Relaxed structures from a DFT study of MeSH adsorbed on fluorinated monoclinic HfO2(-111), with 18.3 F per nm²

They can include metastable forms and reference structures, such as a clean host or a free molecule. Learned potentials proposed many of the starting structures, and made any amorphous part.

A slab (CF48H4Hf36O48S), relaxed in r2SCAN+rVV10 with the first 48 atoms held:
138
Lattice="11.8704 0 0 -4.9449 11.0328 0 0 0 32" pbc="T T F"
F 9.338 1.95 5.002
F 3.736 5.632 5
F -1.868 9.308 5
F 0.893 5.012 5.549
F 6.496 1.331 5.55
F 7.156 8.689 5.55
F 2.478 2.905 5.79
F 8.741 6.584 5.793
F 3.136 10.257 5.793
F -0.059 2.375 5.91
F 6.208 6.051 5.912
F 0.603 9.726 5.913
F 7.902 3.656 6.112
F 2.297 7.333 6.113
F -3.308 11.009 6.113
F 10.588 0.273 6.436
F 4.982 3.952 6.436
F -0.624 7.63 6.437
O 4.238 0.622 6.831
Hf 9.644 2.478 6.787
O -1.368 4.301 6.831
Hf 4.039 6.155 6.787
O 4.898 7.978 6.832
Hf -1.566 9.832 6.787
Hf 6.326 0.195 7.047
Hf 0.721 3.875 7.045
Hf 6.986 7.552 7.046
Hf 3.796 2.488 7.232
Hf -1.809 6.166 7.234
Hf 4.457 9.844 7.234
F 8.348 0.873 7.5
F 2.743 4.551 7.499
F -2.862 8.229 7.502
Hf 0.484 0.349 7.714
Hf 6.749 4.027 7.713
Hf 1.143 7.705 7.713
F 1.806 2.053 7.871
O 5.873 2.157 7.941
F 8.072 5.729 7.873
O 0.267 5.835 7.941
F 2.467 9.407 7.875
O 6.533 9.512 7.942
O -0.677 2.062 8.205
O 5.588 5.74 8.205
O -0.017 9.419 8.206
O 8.494 3.226 8.455
O 2.889 6.904 8.455
O -2.716 10.583 8.455
O 3.813 2.913 9.184
O -1.792 6.588 9.174
O 4.474 10.274 9.166
O 6.597 0.207 9.486
O 1.007 3.888 9.506
O 7.265 7.556 9.48
O 0.212 0.254 9.816
O 6.474 3.929 9.82
O 0.877 7.603 9.816
Hf 5.495 1.98 10.12
Hf -0.114 5.659 10.111
Hf 6.17 9.325 10.085
O 4.864 7.778 10.246
O 4.21 0.417 10.28
Hf -0.285 2.325 10.301
O -1.402 4.102 10.262
Hf 5.978 5.994 10.295
Hf 0.367 9.668 10.287
O 9.642 1.687 10.547
Hf 8.53 3.47 10.513
O 4.027 5.363 10.544
Hf 2.933 7.154 10.495
O -1.581 9.04 10.513
Hf -2.684 10.818 10.507
Hf 8.352 0.13 10.705
Hf 2.766 3.789 10.742
Hf -2.846 7.482 10.729
O 1.767 1.845 10.988
O 8.033 5.527 10.98
O 2.419 9.206 10.983
O 7.254 1.903 11.335
O -3.971 9.252 11.333
O 1.644 5.584 11.365
O 5.087 10.2 11.626
O 4.419 2.833 11.697
O -1.149 6.559 11.657
O -0.221 2.649 12.346
O 6.018 6.301 12.333
O 0.384 9.874 12.346
O 8.88 3.711 12.623
O 3.271 7.391 12.599
O -2.338 11.024 12.59
O 3.034 10.968 12.837
F 0.138 0.087 12.909
O 2.385 3.606 12.909
F 6.415 3.768 12.904
O -3.245 7.308 12.861
Hf 1.489 1.751 13.067
Hf 7.739 5.454 13.061
Hf 2.137 9.123 13.078
F 0.819 7.38 13.159
F 5.561 1.193 13.339
F 6.15 8.6 13.321
F -0.112 5.011 13.434
Hf 2.032 5.601 13.59
Hf 5.091 10.641 13.564
Hf 7.601 1.92 13.716
Hf 4.497 3.275 13.699
Hf -1.222 6.984 13.667
Hf -3.688 9.303 13.72
O 4.071 5.177 13.834
O 9.692 1.498 13.858
O -1.632 8.887 13.95
Hf -0.745 10.671 14.019
Hf -1.38 3.349 14.061
Hf 4.869 7.019 14.052
F 3.296 1.697 14.249
F -2.421 5.469 14.377
F 3.906 9.16 14.366
F 0.377 2.165 14.691
F 6.584 5.79 14.682
F 1.021 9.568 14.693
F 2.778 7.023 14.902
F -2.955 10.799 14.898
F 6.038 2.828 14.966
F 8.46 3.308 14.963
F 6.41 10.261 15.011
F 7.545 0.732 15.212
F 1.628 4.706 15.215
F 8.017 8.151 15.222
F -0.294 6.81 15.331
F 4.467 0.16 15.831
F 5.206 7.509 15.84
F -1.037 3.821 15.859
S 3.819 3.558 16.527
H 2.42 1.587 16.675
H 4.775 2.696 16.914
H 1.511 3.121 16.862
C 2.413 2.577 17.124
H 2.5 2.502 18.205

A slab (CF48H4Hf36O48S), relaxed in r2SCAN+rVV10 with the first 48 atoms held:
138
Lattice="11.8704 0 0 -4.9449 11.0328 0 0 0 32" pbc="T T F"
F 9.338 1.95 5.002
F 3.736 5.632 5
F -1.868 9.308 5
F 0.893 5.012 5.549
F 6.496 1.331 5.55
F 7.156 8.689 5.55
F 2.478 2.905 5.79
F 8.741 6.584 5.793
F 3.136 10.257 5.793
F -0.059 2.375 5.91
F 6.208 6.051 5.912
F 0.603 9.726 5.913
F 7.902 3.656 6.112
F 2.297 7.333 6.113
F -3.308 11.009 6.113
F 10.588 0.273 6.436
F 4.982 3.952 6.436
F -0.624 7.63 6.437
O 4.238 0.622 6.831
Hf 9.644 2.478 6.787
O -1.368 4.301 6.831
Hf 4.039 6.155 6.787
O 4.898 7.978 6.832
Hf -1.566 9.832 6.787
Hf 6.326 0.195 7.047
Hf 0.721 3.875 7.045
Hf 6.986 7.552 7.046
Hf 3.796 2.488 7.232
Hf -1.809 6.166 7.234
Hf 4.457 9.844 7.234
F 8.348 0.873 7.5
F 2.743 4.551 7.499
F -2.862 8.229 7.502
Hf 0.484 0.349 7.714
Hf 6.749 4.027 7.713
Hf 1.143 7.705 7.713
F 1.806 2.053 7.871
O 5.873 2.157 7.941
F 8.072 5.729 7.873
O 0.267 5.835 7.941
F 2.467 9.407 7.875
O 6.533 9.512 7.942
O -0.677 2.062 8.205
O 5.588 5.74 8.205
O -0.017 9.419 8.206
O 8.494 3.226 8.455
O 2.889 6.904 8.455
O -2.716 10.583 8.455
O 3.813 2.917 9.165
O -1.792 6.589 9.185
O 4.473 10.266 9.173
O 6.604 0.202 9.479
O 0.993 3.885 9.487
O 7.272 7.564 9.506
O 0.216 0.247 9.817
O 6.477 3.932 9.816
O 0.869 7.606 9.82
Hf 5.51 1.97 10.084
Hf -0.11 5.658 10.121
Hf 6.15 9.336 10.109
O 4.204 0.423 10.248
Hf -0.294 2.312 10.288
O -1.394 4.096 10.284
Hf 5.981 6.001 10.304
O 4.864 7.778 10.261
Hf 0.372 9.671 10.294
O 9.628 1.686 10.513
Hf 8.525 3.465 10.509
O 4.037 5.363 10.547
Hf 2.927 7.147 10.513
O -1.58 9.041 10.542
Hf -2.673 10.832 10.493
Hf 8.362 0.129 10.727
Hf 2.747 3.805 10.706
Hf -2.841 7.466 10.743
O 1.758 1.85 10.983
O 8.033 5.523 10.994
O 2.425 9.206 10.979
O 7.238 1.899 11.333
O 1.651 5.58 11.338
O -3.963 9.26 11.363
O 4.428 2.845 11.627
O -1.18 6.521 11.697
O 5.11 10.235 11.654
O -0.28 2.509 12.348
O 6.044 6.321 12.349
O 0.41 9.973 12.334
O 2.613 0.036 12.597
O 8.873 3.67 12.591
O 3.28 7.393 12.618
O 2.374 3.605 12.839
F 6.402 3.764 12.916
O -3.221 7.284 12.907
F 0.813 7.446 12.913
O 3.019 10.989 12.86
F 0.152 0.024 13.133
Hf 1.474 1.762 13.081
Hf 7.753 5.429 13.082
Hf 2.139 9.131 13.061
F 5.492 1.242 13.324
F -0.047 4.856 13.311
F 6.143 8.685 13.425
Hf 4.429 3.287 13.565
Hf -3.593 9.277 13.588
Hf 7.525 1.951 13.723
Hf 1.984 5.588 13.711
Hf -1.109 6.966 13.695
Hf 5.042 10.665 13.66
O -1.548 8.865 13.837
O 4.077 5.176 13.864
O 9.576 1.532 13.961
Hf -1.405 3.319 14.02
Hf -0.741 10.699 14.035
Hf 4.88 7.023 14.063
F -2.297 5.383 14.249
F 3.255 1.794 14.368
F 3.842 9.155 14.38
F 0.357 2.203 14.694
F 6.635 5.851 14.696
F 0.98 9.468 14.68
F 8.256 3.453 14.893
F 2.822 6.995 14.95
F -2.869 10.711 14.891
F 5.742 2.903 15.016
F 0.407 6.462 14.955
F 7.343 0.798 15.224
F 1.933 4.401 15.21
F 7.883 8.363 15.204
F 5.996 10.48 15.31
F -1.112 3.86 15.822
F 4.481 0.065 15.862
F 5.189 7.501 15.86
S -1.934 7.152 16.522
H -2.004 8.476 16.734
H 0.369 7.417 17.253
H -0.237 5.748 17.366
C -0.475 6.796 17.537
H -0.743 6.948 18.579

A slab (CF48H4Hf36O48S), relaxed in r2SCAN+rVV10 with the first 48 atoms held:
138
Lattice="11.8704 0 0 -4.9449 11.0328 0 0 0 32" pbc="T T F"
F 9.338 1.95 5.002
F 3.736 5.632 5
F -1.868 9.308 5
F 0.893 5.012 5.549
F 6.496 1.331 5.55
F 7.156 8.689 5.55
F 2.478 2.905 5.79
F 8.741 6.584 5.793
F 3.136 10.257 5.793
F -0.059 2.375 5.91
F 6.208 6.051 5.912
F 0.603 9.726 5.913
F 7.902 3.656 6.112
F 2.297 7.333 6.113
F -3.308 11.009 6.113
F 10.588 0.273 6.436
F 4.982 3.952 6.436
F -0.624 7.63 6.437
O 4.238 0.622 6.831
Hf 9.644 2.478 6.787
O -1.368 4.301 6.831
Hf 4.039 6.155 6.787
O 4.898 7.978 6.832
Hf -1.566 9.832 6.787
Hf 6.326 0.195 7.047
Hf 0.721 3.875 7.045
Hf 6.986 7.552 7.046
Hf 3.796 2.488 7.232
Hf -1.809 6.166 7.234
Hf 4.457 9.844 7.234
F 8.348 0.873 7.5
F 2.743 4.551 7.499
F -2.862 8.229 7.502
Hf 0.484 0.349 7.714
Hf 6.749 4.027 7.713
Hf 1.143 7.705 7.713
F 1.806 2.053 7.871
O 5.873 2.157 7.941
F 8.072 5.729 7.873
O 0.267 5.835 7.941
F 2.467 9.407 7.875
O 6.533 9.512 7.942
O -0.677 2.062 8.205
O 5.588 5.74 8.205
O -0.017 9.419 8.206
O 8.494 3.226 8.455
O 2.889 6.904 8.455
O -2.716 10.583 8.455
O 3.812 2.911 9.184
O -1.793 6.588 9.173
O 4.474 10.273 9.166
O 6.598 0.208 9.488
O 1.007 3.887 9.505
O 7.264 7.556 9.48
O 0.212 0.254 9.817
O 6.474 3.929 9.82
O 0.876 7.603 9.816
Hf 5.495 1.98 10.121
Hf -0.115 5.658 10.109
Hf 6.17 9.326 10.085
O 4.864 7.778 10.248
O 4.211 0.418 10.284
Hf -0.284 2.323 10.304
O -1.401 4.1 10.261
Hf 5.977 5.994 10.293
Hf 0.366 9.668 10.289
O 9.642 1.685 10.548
Hf 8.532 3.469 10.513
O 4.025 5.363 10.542
Hf 2.932 7.154 10.493
O -1.582 9.041 10.513
Hf -2.685 10.82 10.51
Hf 8.352 0.128 10.707
Hf 2.764 3.788 10.742
Hf -2.849 7.484 10.727
O 1.768 1.846 10.994
O 8.031 5.528 10.979
O 2.418 9.205 10.983
O 7.256 1.903 11.339
O -3.972 9.255 11.333
O 1.642 5.583 11.363
O 5.089 10.2 11.628
O 4.425 2.844 11.696
O -1.155 6.557 11.654
O -0.222 2.643 12.349
O 6.016 6.295 12.334
O 0.38 9.865 12.348
O 8.886 3.716 12.618
O 3.273 7.391 12.596
O -2.337 11.027 12.592
O 3.034 10.96 12.84
F 0.138 0.086 12.917
O 2.384 3.607 12.906
F 6.418 3.769 12.913
O -3.246 7.311 12.86
Hf 1.488 1.752 13.081
Hf 7.744 5.453 13.061
F 0.812 7.379 13.133
Hf 2.134 9.117 13.082
F 5.557 1.179 13.31
F 6.153 8.597 13.325
F -0.122 5.007 13.425
Hf 2.012 5.599 13.587
Hf 5.09 10.642 13.566
Hf 7.589 1.91 13.711
Hf 4.496 3.289 13.695
Hf -1.223 6.987 13.66
Hf -3.685 9.306 13.724
O 4.057 5.188 13.835
O 9.681 1.498 13.864
Hf 4.864 7.021 14.034
O -1.633 8.887 13.959
Hf -0.746 10.675 14.021
Hf -1.386 3.346 14.063
F 3.307 1.707 14.251
F -2.424 5.477 14.38
F 3.916 9.149 14.369
F 0.37 2.173 14.696
F 6.585 5.79 14.68
F 1.017 9.558 14.695
F 8.427 3.318 14.95
F 2.735 7.033 14.89
F -2.951 10.805 14.895
F 6.011 2.785 14.954
F 6.403 10.258 15.016
F 7.537 0.723 15.211
F 1.618 4.685 15.204
F 8.004 8.152 15.224
F -0.271 6.802 15.311
F 4.494 0.184 15.823
F -1.077 3.823 15.861
F 5.14 7.418 15.862
S 3.674 3.483 16.524
H 3.602 4.808 16.732
H 5.979 3.752 17.249
H 5.372 2.084 17.371
C 5.135 3.133 17.538
H 4.87 3.291 18.58

A slab (CF48H4Hf36O48S), relaxed in r2SCAN+rVV10 with the first 48 atoms held:
138
Lattice="11.8704 0 0 -4.9449 11.0328 0 0 0 32" pbc="T T F"
F 9.338 1.95 5.002
F 3.736 5.632 5
F -1.868 9.308 5
F 0.893 5.012 5.549
F 6.496 1.331 5.55
F 7.156 8.689 5.55
F 2.478 2.905 5.79
F 8.741 6.584 5.793
F 3.136 10.257 5.793
F -0.059 2.375 5.91
F 6.208 6.051 5.912
F 0.603 9.726 5.913
F 7.902 3.656 6.112
F 2.297 7.333 6.113
F -3.308 11.009 6.113
F 10.588 0.273 6.436
F 4.982 3.952 6.436
F -0.624 7.63 6.437
O 4.238 0.622 6.831
Hf 9.644 2.478 6.787
O -1.368 4.301 6.831
Hf 4.039 6.155 6.787
O 4.898 7.978 6.832
Hf -1.566 9.832 6.787
Hf 6.326 0.195 7.047
Hf 0.721 3.875 7.045
Hf 6.986 7.552 7.046
Hf 3.796 2.488 7.232
Hf -1.809 6.166 7.234
Hf 4.457 9.844 7.234
F 8.348 0.873 7.5
F 2.743 4.551 7.499
F -2.862 8.229 7.502
Hf 0.484 0.349 7.714
Hf 6.749 4.027 7.713
Hf 1.143 7.705 7.713
F 1.806 2.053 7.871
O 5.873 2.157 7.941
F 8.072 5.729 7.873
O 0.267 5.835 7.941
F 2.467 9.407 7.875
O 6.533 9.512 7.942
O -0.677 2.062 8.205
O 5.588 5.74 8.205
O -0.017 9.419 8.206
O 8.494 3.226 8.455
O 2.889 6.904 8.455
O -2.716 10.583 8.455
O 3.814 2.918 9.164
O -1.793 6.59 9.185
O 4.472 10.264 9.175
O 6.605 0.202 9.483
O 0.992 3.886 9.482
O 7.272 7.565 9.508
O 0.216 0.246 9.817
O 6.476 3.931 9.816
O 0.868 7.606 9.82
Hf 5.51 1.971 10.085
Hf -0.11 5.657 10.119
Hf 6.151 9.336 10.111
O 4.204 0.423 10.247
Hf -0.295 2.312 10.284
O -1.395 4.095 10.277
Hf 5.982 6 10.307
O 4.865 7.778 10.268
Hf 0.372 9.671 10.296
O 9.627 1.686 10.51
Hf 8.525 3.466 10.508
O 4.037 5.364 10.548
Hf 2.926 7.147 10.513
O -1.58 9.04 10.542
Hf -2.672 10.831 10.494
Hf 8.363 0.128 10.73
Hf 2.746 3.808 10.701
Hf -2.841 7.463 10.745
O 1.757 1.854 10.976
O 8.029 5.522 10.994
O 2.427 9.203 10.981
O 7.239 1.901 11.338
O 1.648 5.581 11.335
O -3.962 9.259 11.369
O 4.425 2.846 11.625
O -1.183 6.511 11.697
O 5.115 10.24 11.658
O -0.285 2.507 12.342
O 0.414 9.977 12.333
O 6.044 6.316 12.355
O 2.607 0.044 12.597
O 8.886 3.686 12.587
O 3.277 7.387 12.622
O 2.371 3.612 12.834
F 6.4 3.761 12.912
O -3.223 7.273 12.907
F 0.812 7.44 12.91
O 3.017 10.983 12.861
Hf 1.473 1.768 13.071
Hf 7.755 5.423 13.087
Hf 2.134 9.128 13.063
F 0.157 0.022 13.161
F 5.481 1.242 13.316
F -0.052 4.857 13.326
F 6.142 8.686 13.43
Hf 4.424 3.284 13.563
Hf -3.585 9.27 13.587
Hf 7.511 1.944 13.722
Hf 1.987 5.592 13.712
Hf -1.11 6.958 13.694
Hf 5.04 10.664 13.665
O -1.543 8.859 13.788
O 4.078 5.173 13.869
O 9.566 1.534 13.951
Hf -1.411 3.314 14.012
Hf -0.744 10.695 14.044
Hf 4.88 7.022 14.064
F -2.302 5.393 14.294
F 3.239 1.802 14.366
F 3.839 9.151 14.38
F 0.362 2.212 14.686
F 6.64 5.848 14.705
F 0.965 9.45 14.681
F 8.226 3.464 14.875
F -2.828 10.677 14.903
F 5.736 2.896 15.012
F 0.411 6.472 14.962
F 2.828 6.992 14.956
F 7.342 0.79 15.221
F 1.927 4.404 15.211
F 7.886 8.342 15.197
F 5.973 10.482 15.326
F 4.54 0.14 15.836
F -1.172 3.77 15.844
F 5.196 7.497 15.863
S -1.75 7.471 16.52
H -2.908 6.827 16.728
H -0.633 5.422 17.199
H 0.32 6.897 17.494
C -0.668 6.448 17.553
H -1.03 6.503 18.577
